Relaxed point defects in Mg4Ta2O9 (P-3c1)

Each is one defect in a periodic cell, named by the atoms that it adds and removes. Nearby atoms may have rearranged, and its site needn't be the most stable one. Unless it was free, the lattice is the bulk crystal's, which may come from another functional.

O in place of one Mg atom (Mg31O73Ta16, charge -4), loosely relaxed in r2SCAN:
120
Lattice="10.3113 0 0 5.1556 8.9298 0 0 0 14.0305" pbc="T T T"
Mg 5.189 2.953 0.173
Mg 12.9 7.466 0.201
Mg 7.762 7.438 0.252
O 3.494 0.132 1.197
O 8.632 0.083 1.174
O 6.16 1.445 1.211
O 3.333 2.91 1.174
O 11.238 4.732 1.219
O 3.57 5.893 1.192
O 5.927 7.345 1.211
O 11.125 7.429 1.204
O 1.088 1.272 1.265
O 5.969 4.545 1.261
O 8.779 6.044 1.323
O 8.636 2.68 1.696
Ta 7.847 4.387 1.844
Ta 5.201 0.02 1.994
Ta 12.888 4.467 1.979
Ta 5.164 8.914 2.013
Mg 2.595 1.456 2.673
Mg 5.219 5.891 2.659
Mg 10.326 5.972 2.664
Mg 7.734 1.465 2.842
O 4.432 1.292 3.539
O 1.841 3.15 3.518
O 4.068 4.459 3.544
O 9.257 4.492 3.537
O 7.023 5.738 3.511
O 9.607 7.653 3.546
O 9.595 1.189 3.6
O 6.958 3.174 3.566
O 12.153 5.752 3.552
O 4.458 7.566 3.559
O 6.693 8.892 3.581
O 11.835 8.902 3.56
Mg 10.292 2.951 4.275
Mg 7.77 7.391 4.34
Mg 5.158 2.982 4.366
Mg 12.931 7.411 4.368
Ta 7.734 4.454 4.949
Ta 2.58 4.444 5.008
Ta 5.199 8.881 5.043
Ta 10.321 8.902 5.031
O 5.922 1.53 5.848
O 3.556 3.015 5.838
O 8.72 3.013 5.805
O 6.024 4.314 5.843
O 11.18 4.314 5.843
O 8.498 6.001 5.838
O 13.646 5.99 5.85
O 11.085 1.515 5.862
O 6.157 7.445 5.861
O 11.293 7.482 5.854
O 8.607 8.781 5.852
O 13.769 8.768 5.857
Mg 2.596 1.462 6.805
Mg 7.749 1.485 6.804
Mg 5.177 5.907 6.797
Mg 10.305 5.919 6.825
Mg 5.187 2.954 7.249
Mg 10.309 2.962 7.217
Mg 7.736 7.385 7.244
Mg 12.904 7.423 7.246
O 1.73 0.099 8.194
O 6.876 0.09 8.201
O 4.199 1.384 8.192
O 9.347 1.409 8.188
O 1.852 2.883 8.168
O 6.986 2.873 8.211
O 4.328 4.572 8.176
O 9.465 4.56 8.216
O 6.747 5.853 8.176
O 11.943 5.872 8.169
O 9.56 7.34 8.186
O 4.423 7.365 8.188
Ta 2.594 4.445 8.985
Ta 5.164 8.919 9.021
Ta 10.311 8.872 9.027
Ta 7.732 4.453 9.066
Mg 2.596 1.48 9.697
Mg 7.73 1.485 9.713
Mg 5.187 5.938 9.682
Mg 10.274 5.867 9.818
O 11.49 4.406 10.437
O 8.374 5.815 10.417
O 5.887 1.232 10.493
O 0.749 1.286 10.493
O 3.409 3.164 10.453
O 8.489 3.163 10.508
O 6.241 4.454 10.514
O 3.348 5.767 10.477
O 5.901 7.642 10.5
O 11.044 7.583 10.511
O 8.811 8.9 10.51
O 13.965 8.896 10.488
Mg 5.2 2.954 11.32
Mg 7.719 7.424 11.388
Mg 12.878 7.426 11.365
Mg 10.352 2.988 11.458
Ta 2.624 4.46 12.003
Ta 15.459 8.928 12.034
Ta 7.78 4.442 12.141
Ta 10.316 8.928 12.066
O 9.678 4.674 12.278
O 6.668 2.86 12.647
O 9.536 1.531 12.735
O 12.037 3.004 12.705
O 4.33 4.338 12.834
O 12.188 5.997 12.836
O 6.941 6.084 12.777
O 14.511 7.486 12.838
O 12.015 8.723 12.816
O 4.354 1.513 12.863
O 9.338 7.51 12.861
O 6.865 8.816 12.852
Mg 2.481 1.543 13.83
Mg 10.28 5.798 13.79
Mg 5.192 5.935 13.831
Mg 8.014 1.874 13.98
O 8.145 4.079 13.991

O in place of one Mg atom (Mg31O73Ta16, charge -3, atomic moments summing to 0.9 μB), loosely relaxed in r2SCAN:
120
Lattice="10.3113 0 0 5.1556 8.9298 0 0 0 14.0305" pbc="T T T"
Mg 5.163 2.946 0.188
Mg 7.757 7.441 0.246
Mg 12.915 7.449 0.216
O 3.484 0.115 1.198
O 8.626 0.063 1.181
O 6.133 1.419 1.197
O 3.337 2.899 1.176
O 6.044 4.532 1.204
O 11.25 4.735 1.226
O 3.593 5.872 1.196
O 5.93 7.333 1.206
O 11.119 7.413 1.195
O 1.082 1.271 1.261
O 8.789 6.004 1.281
O 8.535 2.656 1.608
Ta 7.869 4.379 1.868
Ta 5.186 0.004 2
Ta 2.583 4.454 1.99
Ta 5.169 8.907 2.013
Mg 2.591 1.45 2.671
Mg 5.226 5.889 2.651
Mg 10.338 5.957 2.678
Mg 7.73 1.451 2.838
O 4.429 1.279 3.537
O 1.854 3.147 3.519
O 4.088 4.457 3.544
O 9.261 4.453 3.51
O 7.039 5.722 3.491
O 9.603 7.632 3.546
O 9.596 1.204 3.582
O 6.958 3.168 3.566
O 12.163 5.748 3.555
O 4.461 7.566 3.556
O 6.692 8.887 3.575
O 11.83 8.891 3.555
Mg 10.315 2.944 4.304
Mg 7.767 7.384 4.339
Mg 5.156 2.968 4.368
Mg 12.934 7.411 4.369
Ta 2.595 4.447 5.009
Ta 7.73 4.44 4.956
Ta 5.2 8.88 5.034
Ta 10.323 8.9 5.03
O 5.922 1.529 5.847
O 3.564 3.015 5.842
O 8.721 3.014 5.81
O 11.186 4.31 5.835
O 8.5 5.996 5.823
O 11.084 1.519 5.855
O 6.031 4.318 5.853
O 13.647 5.991 5.859
O 6.16 7.449 5.86
O 11.296 7.482 5.857
O 8.612 8.78 5.858
O 13.771 8.769 5.852
Mg 2.595 1.466 6.803
Mg 7.752 1.477 6.8
Mg 5.174 5.919 6.799
Mg 10.312 5.922 6.798
Mg 5.179 2.959 7.249
Mg 10.315 2.959 7.219
Mg 7.744 7.4 7.239
Mg 12.903 7.424 7.251
O 1.733 0.107 8.194
O 6.878 0.104 8.205
O 4.197 1.402 8.199
O 9.347 1.415 8.193
O 1.842 2.892 8.181
O 6.993 2.883 8.216
O 4.311 4.58 8.186
O 9.46 4.567 8.196
O 6.762 5.863 8.192
O 11.924 5.878 8.187
O 9.569 7.349 8.2
O 4.426 7.364 8.19
Ta 2.585 4.449 9.004
Ta 7.742 4.454 9.042
Ta 5.167 8.922 9.018
Ta 10.314 8.9 9.031
Mg 2.588 1.481 9.698
Mg 7.741 1.484 9.714
Mg 5.173 5.946 9.682
Mg 10.3 5.921 9.723
O 0.749 1.285 10.498
O 5.893 1.262 10.502
O 3.37 3.174 10.468
O 8.488 3.172 10.533
O 11.436 4.443 10.474
O 6.231 4.458 10.511
O 3.335 5.769 10.487
O 8.428 5.781 10.458
O 5.914 7.637 10.496
O 11.054 7.613 10.524
O 8.819 8.913 10.515
O 13.971 8.892 10.483
Mg 5.159 2.962 11.331
Mg 7.737 7.432 11.379
Mg 12.886 7.44 11.371
Mg 10.346 2.974 11.486
Ta 2.6 4.479 12.017
Ta 5.157 8.919 12.028
Ta 5.169 0.014 12.068
Ta 7.718 4.446 12.08
O 9.652 4.679 12.425
O 9.525 1.514 12.728
O 6.629 2.916 12.696
O 12.017 3.021 12.72
O 4.345 1.526 12.85
O 4.308 4.349 12.838
O 12.178 6.034 12.843
O 6.938 6.073 12.769
O 14.508 7.483 12.835
O 12.035 8.796 12.844
O 9.349 7.524 12.863
O 6.873 8.808 12.851
Mg 2.469 1.545 13.828
Mg 5.184 5.939 13.822
Mg 10.338 5.904 13.842
Mg 7.928 1.698 13.925
O 8.276 4.037 13.884
